Relaxed structures: F-43m NbFeSb(110) on Fddd Sc2S3(001)

3 cells of NbFeSb(110) on 2 of Sc2S3(001), with [1-1-2] along [100]; the film is strained by +2.0% and +1.4% in the plane and −1.3% along its normal. The learned potential PET-MAD placed the film on the substrate, for up to three pairs of terminations. DFT then relaxed up to 6 Å on each side of the interface, with the rest of the substrate held and the rest of the film rigid, and the same atoms of each slab alone.

The interface (33 Fe, 33 Nb, 48 S, 33 Sb and 32 Sc atoms), relaxed in r2SCAN+rVV10:
179
Lattice="-4.2809 6.0181 0 -8.4602 -6.0181 0 0 0 57.6" pbc="T T F"
S -8.631 -1.587 7.224
S -2.26 -1.587 7.224
S -10.482 1.589 7.228
S -4.112 1.589 7.228
Sc -10.602 -3.004 7.488
Sc -4.231 -3.004 7.488
Sc -7.418 -3.007 8.964
Sc -9.556 0.003 9
Sc -3.186 0.003 9
Sc -5.329 3.011 8.964
S -11.659 -1.502 9.094
S -5.288 -1.502 9.094
S -7.459 1.504 9.093
S -1.088 1.504 9.093
S -6.328 -4.445 10.828
S -8.501 -1.571 10.829
S -4.239 1.573 10.828
S -6.412 4.447 10.829
Sc -4.231 -3.009 10.944
Sc -2.141 3.01 10.944
Sc -7.415 -3.009 12.705
Sc -5.326 3.009 12.705
S -9.531 -4.447 12.764
S -5.3 -1.571 12.764
S -7.441 1.571 12.764
S -3.211 4.447 12.764
Sc -6.371 0 14.498
Sc 0 0 14.498
S -6.379 -4.466 14.551
Sc -4.23 -3.009 14.604
S -8.452 -1.552 14.551
S -4.289 1.552 14.551
Sc -2.14 3.009 14.604
S -6.362 4.467 14.551
S -9.468 -4.535 16.337
S -5.363 -1.483 16.337
S -7.378 1.483 16.337
S -3.273 4.535 16.337
Sc -7.415 -3.009 16.396
Sc -5.326 3.009 16.396
Sc -6.371 0 18.219
Sc 0 0 18.219
S -6.408 -4.492 18.277
S -8.423 -1.526 18.277
S -4.318 1.526 18.277
S -6.333 4.492 18.277
Sc -9.556 0 20.011
Sc -3.185 0 20.011
Sc -7.415 -3.009 20.117
S -5.334 -1.457 20.064
S -7.407 1.457 20.064
S -1.037 1.457 20.064
Sc -5.326 3.009 20.117
S -3.244 4.561 20.064
S -8.486 -1.438 21.851
S -2.115 -1.438 21.851
Sc -6.371 0 21.909
Sc 0 0 21.909
S -10.626 1.438 21.851
S -4.255 1.438 21.851
Sc -9.559 -0.009 23.745
Sc -3.157 0.004 23.682
S -5.27 -1.488 23.762
S -11.679 -1.386 23.817
S -7.413 1.409 23.797
S -1.08 1.445 23.81
S -8.47 -1.52 25.516
S -2.102 -1.486 25.505
S -4.265 1.454 25.503
Sc -8.465 2.983 25.486
Sc -6.312 -0.073 25.565
Sc -2.218 3.032 25.554
Sc -8.447 -5.947 25.69
S -10.486 1.388 25.682
Sc -3.211 -0.049 27.175
S -9.574 -4.303 27.327
S -5.202 -1.668 27.401
Sc -9.259 -0.123 27.414
S -7.295 1.632 27.394
S -3.441 4.296 27.419
Nb -10.561 -2.863 29.288
Nb -6.633 -2.806 29.536
Nb -6.562 3.141 29.489
Fe -4.526 4.543 29.489
Fe -4.54 -1.337 29.576
Fe -8.736 -1.367 29.714
Sb -2.33 0.053 29.742
Sb -10.891 0.234 29.673
Sb -6.661 0.033 29.773
Sb -4.378 3.158 31.527
Sb -4.441 -2.829 31.591
Nb -0.207 0.135 31.641
Fe -6.572 1.746 31.582
Fe -6.563 -4.265 31.669
Sb -8.712 -2.873 31.678
Nb -8.763 0.207 31.703
Nb -4.452 0.194 31.677
Fe -2.311 1.657 31.673
Nb -6.557 -2.81 33.701
Fe -8.707 -1.289 33.712
Fe -4.443 -1.3 33.688
Sb -10.846 0.176 33.724
Sb -6.583 0.188 33.702
Sb -2.32 0.161 33.72
Nb -6.576 3.195 33.669
Nb -2.362 3.178 33.696
Fe -4.482 4.687 33.668
Fe -6.556 -4.313 35.758
Sb -8.684 -2.83 35.758
Sb -4.437 -2.83 35.758
Nb -8.703 0.192 35.759
Nb -4.456 0.192 35.759
Nb -0.209 0.192 35.759
Fe -6.59 1.705 35.758
Fe -2.343 1.705 35.758
Sb -4.471 3.188 35.758
Nb -6.562 -2.817 37.822
Fe -8.697 -1.304 37.821
Fe -4.45 -1.304 37.821
Sb -10.825 0.179 37.822
Sb -6.577 0.179 37.822
Sb -2.33 0.179 37.822
Nb -6.596 3.202 37.822
Nb -2.349 3.201 37.822
Fe -4.484 4.714 37.821
Fe -6.556 -4.313 39.885
Sb -8.684 -2.83 39.885
Sb -4.437 -2.83 39.885
Nb -8.703 0.192 39.885
Nb -4.456 0.192 39.885
Nb -0.209 0.192 39.885
Fe -6.59 1.705 39.885
Fe -2.343 1.705 39.885
Sb -4.471 3.188 39.885
Nb -6.562 -2.817 41.948
Fe -8.697 -1.304 41.948
Fe -4.45 -1.304 41.948
Sb -10.825 0.179 41.948
Sb -6.577 0.179 41.948
Sb -2.33 0.179 41.948
Nb -6.596 3.202 41.948
Nb -2.349 3.201 41.948
Fe -4.484 4.714 41.948
Fe -6.556 -4.313 44.011
Sb -8.684 -2.83 44.011
Sb -4.437 -2.83 44.011
Nb -8.703 0.192 44.011
Nb -4.456 0.192 44.011
Nb -0.209 0.192 44.011
Fe -6.59 1.705 44.011
Fe -2.343 1.705 44.011
Sb -4.471 3.188 44.011
Nb -6.562 -2.801 46.046
Fe -8.697 -1.294 46.038
Fe -4.45 -1.294 46.038
Nb -6.596 3.217 46.046
Nb -2.349 3.217 46.046
Fe -4.484 4.724 46.038
Sb -10.826 0.195 46.105
Sb -6.579 0.195 46.105
Sb -2.332 0.195 46.105
Sb -8.684 -2.829 48.083
Sb -4.437 -2.829 48.083
Sb -4.471 3.189 48.083
Fe -6.557 -4.247 48.156
Nb -8.703 0.19 48.215
Nb -4.456 0.19 48.215
Nb -0.209 0.19 48.215
Fe -6.59 1.771 48.156
Fe -2.344 1.771 48.156
Fe -8.696 -1.299 50.019
Fe -4.449 -1.299 50.019
Fe -4.483 4.719 50.019
Nb -6.564 -2.767 50.081
Nb -6.598 3.252 50.081
Nb -2.351 3.252 50.081
Sb -10.828 0.262 50.375
Sb -6.581 0.262 50.375
Sb -2.334 0.262 50.375

The strained slab of F-43m NbFeSb(110) alone (33 Fe, 33 Nb and 33 Sb atoms), relaxed in r2SCAN+rVV10:
99
Lattice="-4.2809 6.0181 0 -8.4602 -6.0181 0 0 0 34.56" pbc="T T F"
Sb -10.792 0.243 6.808
Sb -6.545 0.243 6.808
Sb -2.298 0.243 6.808
Nb -6.535 -2.819 7.108
Fe -8.666 -1.344 7.144
Fe -4.419 -1.344 7.144
Nb -6.569 3.199 7.108
Nb -2.322 3.199 7.108
Fe -4.453 4.674 7.144
Fe -6.524 -4.28 8.988
Nb -8.671 0.117 8.96
Nb -4.424 0.117 8.96
Nb -0.177 0.117 8.96
Fe -6.558 1.738 8.988
Fe -2.311 1.738 8.988
Sb -8.655 -2.886 9.094
Sb -4.408 -2.886 9.094
Sb -4.442 3.132 9.094
Nb -6.533 -2.82 11.118
Fe -8.665 -1.324 11.113
Fe -4.417 -1.324 11.113
Sb -10.793 0.174 11.069
Sb -6.546 0.174 11.069
Sb -2.299 0.174 11.069
Nb -6.567 3.198 11.118
Nb -2.32 3.198 11.118
Fe -4.451 4.694 11.113
Fe -6.526 -4.331 13.154
Sb -8.654 -2.848 13.154
Sb -4.407 -2.848 13.154
Nb -8.672 0.174 13.154
Nb -4.425 0.174 13.154
Nb -0.178 0.174 13.154
Fe -6.56 1.687 13.154
Fe -2.312 1.687 13.154
Sb -4.44 3.17 13.154
Nb -6.532 -2.835 15.217
Fe -8.666 -1.322 15.217
Fe -4.419 -1.322 15.217
Sb -10.794 0.161 15.217
Sb -6.547 0.161 15.217
Sb -2.3 0.161 15.217
Nb -6.566 3.183 15.217
Nb -2.319 3.183 15.217
Fe -4.453 4.696 15.217
Fe -6.526 -4.331 17.28
Sb -8.654 -2.848 17.28
Sb -4.407 -2.848 17.28
Nb -8.672 0.174 17.28
Nb -4.425 0.174 17.28
Nb -0.178 0.174 17.28
Fe -6.56 1.687 17.28
Fe -2.312 1.687 17.28
Sb -4.44 3.17 17.28
Nb -6.532 -2.835 19.343
Fe -8.666 -1.322 19.343
Fe -4.419 -1.322 19.343
Sb -10.794 0.161 19.343
Sb -6.547 0.161 19.343
Sb -2.3 0.161 19.343
Nb -6.566 3.183 19.343
Nb -2.319 3.183 19.343
Fe -4.453 4.696 19.343
Fe -6.526 -4.331 21.406
Sb -8.654 -2.848 21.406
Sb -4.407 -2.848 21.406
Nb -8.672 0.174 21.407
Nb -4.425 0.174 21.407
Nb -0.178 0.174 21.407
Fe -6.56 1.687 21.406
Fe -2.312 1.687 21.406
Sb -4.44 3.17 21.406
Nb -6.531 -2.82 23.441
Fe -8.667 -1.312 23.434
Fe -4.42 -1.312 23.434
Nb -6.565 3.198 23.441
Nb -2.318 3.198 23.441
Fe -4.454 4.706 23.434
Sb -10.795 0.176 23.501
Sb -6.548 0.176 23.501
Sb -2.301 0.176 23.501
Sb -8.654 -2.847 25.479
Sb -4.407 -2.847 25.479
Sb -4.44 3.171 25.479
Fe -6.526 -4.265 25.551
Nb -8.673 0.171 25.61
Nb -4.426 0.171 25.61
Nb -0.179 0.171 25.61
Fe -6.56 1.753 25.551
Fe -2.313 1.753 25.551
Fe -8.665 -1.318 27.414
Fe -4.418 -1.318 27.414
Fe -4.452 4.7 27.414
Nb -6.534 -2.785 27.477
Nb -6.568 3.233 27.477
Nb -2.321 3.233 27.477
Sb -10.797 0.243 27.77
Sb -6.55 0.243 27.77
Sb -2.303 0.243 27.77
